Relaxed structures from a DFT study of these cases:
- bulk wurtzite Al0.67Sc0.33N; ordered alloy with zigzag chains of the rarer cation, stress-free
- bulk fcc Rh; stress-free
- a shorted capacitor of wurtzite Al0.67Sc0.33N (0001) between Rh(111) electrodes; 8 cation planes thick, ordered alloy with zigzag chains of the rarer cation, fcc Rh strained to fit the film, abrupt single-domain model

They can include metastable forms, forms that only their symmetry keeps from distorting, and reference structures, such as a clean host or a free molecule. Many lattices were held, and may come from another functional. Learned potentials proposed many of the starting structures, and made any amorphous part.

A periodic stack of film and electrode (48 Al, 72 N, 65 Rh and 24 Sc atoms), relaxed in r2SCAN+rVV10 with its third lattice vector free:
209
Lattice="0 9.8101 0 -8.4546 4.9051 0 -2.6365 -2.5156 30.9845" pbc="T T T"
Al -8.408 11.407 0.047
Al -5.655 13.021 0.059
N -2.701 1.796 1.849
N -5.519 6.637 1.798
N -8.317 7.879 1.789
N -2.752 7.976 1.835
N -5.546 3.09 1.939
N -8.367 11.52 1.927
N -0.196 -0.075 2.095
N -2.923 4.882 2.053
N -5.787 9.745 2.1
Sc -3.681 9.794 2.33
Sc -0.831 4.798 2.35
Sc -6.543 4.868 2.351
Al -0.95 1.619 2.484
Al -3.754 3.216 2.477
Al -3.765 6.538 2.465
Al -6.567 8.047 2.463
Al -0.98 8.048 2.482
Al -6.582 11.439 2.499
N -3.858 6.639 4.34
N -6.666 7.949 4.335
N -1.025 1.735 4.353
N -3.826 3.093 4.357
N -1.046 7.952 4.358
N -6.652 11.534 4.375
N -0.77 4.832 4.521
N -6.441 4.852 4.529
N -3.599 9.769 4.512
Sc -8.532 4.838 4.84
Sc -5.691 9.743 4.829
Al -5.615 3.18 4.942
Sc -2.858 4.869 4.852
Al -2.818 8.082 4.95
Al -8.438 11.424 4.944
Al -2.803 1.637 4.952
Al -5.627 6.519 4.955
Al -8.432 8.066 4.962
N -2.729 1.729 6.831
N -5.543 3.075 6.827
N -5.546 6.626 6.832
N -8.359 7.968 6.837
N -2.74 7.977 6.829
N -8.369 11.531 6.828
N -8.607 4.845 7.008
N -2.949 4.855 7.019
N -5.777 9.751 7.008
Sc -6.52 4.847 7.335
Sc -3.694 9.76 7.345
Al -0.951 1.62 7.428
Al -3.766 3.177 7.427
Sc -0.865 4.846 7.352
Al -3.768 6.528 7.433
Al -6.58 8.074 7.432
Al -0.957 8.072 7.422
Al -6.584 11.435 7.416
N -1.025 1.722 9.307
N -3.842 3.072 9.309
N -3.842 6.627 9.313
N -6.658 7.975 9.312
N -1.028 7.973 9.302
N -6.661 11.538 9.301
N -6.436 4.851 9.501
N -9.243 9.754 9.518
N -3.615 9.754 9.512
Sc -8.524 4.846 9.828
Sc -2.881 4.85 9.833
Sc -5.705 9.759 9.829
Al -2.802 1.628 9.911
Al -5.623 3.171 9.906
Al -5.621 6.528 9.91
Al -8.437 8.065 9.91
Al -2.801 8.07 9.912
Al -8.437 11.444 9.908
N -2.723 1.728 11.788
N -5.545 3.074 11.784
N -5.54 6.629 11.786
N -8.36 7.96 11.786
N -2.717 7.968 11.79
N -8.359 11.552 11.786
N -8.601 4.849 12
N -2.953 4.849 12.01
N -5.783 9.759 12.003
Sc -6.508 4.853 12.307
Sc -9.3 9.757 12.283
Sc -3.677 9.751 12.292
Al -3.772 3.158 12.393
Al -9.407 6.532 12.403
Al -3.767 6.54 12.397
Al -6.587 8.062 12.39
Al -6.589 11.453 12.398
Al -9.403 12.977 12.413
N -3.856 3.046 14.268
N -9.488 6.635 14.284
N -3.845 6.648 14.274
N -6.667 7.954 14.259
N -6.67 11.564 14.273
N -9.478 12.876 14.302
N -9.204 9.761 14.441
N -6.435 4.86 14.47
N -3.591 9.741 14.45
Sc -2.86 4.844 14.693
Sc -5.701 9.754 14.71
Sc -8.521 4.859 14.799
Al -2.815 1.611 14.881
Al -5.627 3.183 14.884
Al -5.619 6.536 14.881
Al -8.432 8.075 14.874
Al -2.803 8.073 14.897
Al -8.429 11.434 14.894
N -2.762 1.705 16.77
N -5.562 3.093 16.767
N -2.957 4.839 16.773
N -5.536 6.66 16.762
N -8.365 7.953 16.757
N -2.728 7.96 16.812
N -5.817 9.757 16.802
N -8.358 11.544 16.807
N -8.636 4.86 16.985
Al -3.761 3.211 17.309
Sc -6.522 4.898 17.342
Al -3.745 6.463 17.34
Sc -9.352 9.73 17.312
Sc -3.777 9.734 17.33
Al -6.553 1.602 17.363
Al -9.439 6.536 17.387
Al -6.579 8.116 17.392
Al -9.399 12.989 17.4
Rh -8.812 4.846 19.537
Rh -2.359 7.849 19.702
Rh -7.517 9.347 19.745
Rh -8.181 11.983 19.667
Rh -2.978 0.726 19.805
Rh -5.565 1.442 19.77
Rh -3.631 3.332 19.818
Rh -6.199 4.06 19.811
Rh -1.7 5.206 19.805
Rh -4.275 5.959 19.779
Rh -6.876 6.739 19.757
Rh -9.507 7.493 19.765
Rh -4.947 8.592 19.78
Rh -7.78 3.689 21.846
Rh -1.892 -0.458 21.866
Rh -4.496 0.29 21.941
Rh -5.817 5.578 21.934
Rh -8.417 6.331 21.881
Rh -3.861 7.459 21.935
Rh -9.053 8.995 21.937
Rh -7.112 10.863 21.914
Rh -9.709 11.628 21.905
Rh -2.536 2.216 21.969
Rh -5.147 2.923 21.964
Rh -3.208 4.837 21.969
Rh -6.473 8.212 21.956
Rh -3.41 -0.828 24.097
Rh -4.058 1.815 24.106
Rh -6.697 2.568 24.061
Rh -9.291 3.324 24.067
Rh -2.104 3.716 24.125
Rh -4.721 4.466 24.083
Rh -7.358 5.205 24.056
Rh -9.93 5.959 24.09
Rh -2.756 6.35 24.103
Rh -5.365 7.103 24.095
Rh -7.98 7.854 24.107
Rh -6.032 9.746 24.091
Rh -8.627 10.497 24.095
Rh -6.237 4.078 26.144
Rh -8.852 4.787 26.214
Rh -4.986 8.623 26.242
Rh -2.326 -1.949 26.302
Rh -2.979 0.701 26.275
Rh -5.561 1.414 26.263
Rh -8.161 2.154 26.284
Rh -3.603 3.368 26.263
Rh -4.298 6.028 26.285
Rh -6.932 6.703 26.268
Rh -9.519 7.49 26.324
Rh -7.558 9.333 26.337
Rh -10.137 10.158 26.346
Rh -5.15 2.998 28.26
Rh -5.86 5.526 28.328
Rh -4.483 0.296 28.41
Rh -7.656 3.655 28.361
Rh -10.274 4.456 28.412
Rh -8.466 6.258 28.396
Rh -3.879 7.56 28.398
Rh -7.021 0.996 28.467
Rh -2.669 2.286 28.544
Rh -3.27 4.948 28.466
Rh -6.513 8.071 28.546
Rh -9.101 8.985 28.495
Rh -9.604 1.87 28.577
N -3.762 -0.777 30.184
N -6.513 4.17 30.196
N -9.321 5.395 30.207
N -6.53 0.672 30.471
N -3.671 5.382 30.463
N -9.263 9.026 30.544
N -9.175 2.311 30.725
N -3.321 2.308 30.674
N -6.276 7.317 30.707
Sc -5.45 2.392 30.846
Al -8.295 3.973 30.909
Al -11.08 5.519 30.9
Al -5.472 5.609 30.941
Sc -8.357 7.231 30.898
Sc -2.776 7.22 30.904
Al -5.501 -0.82 30.96
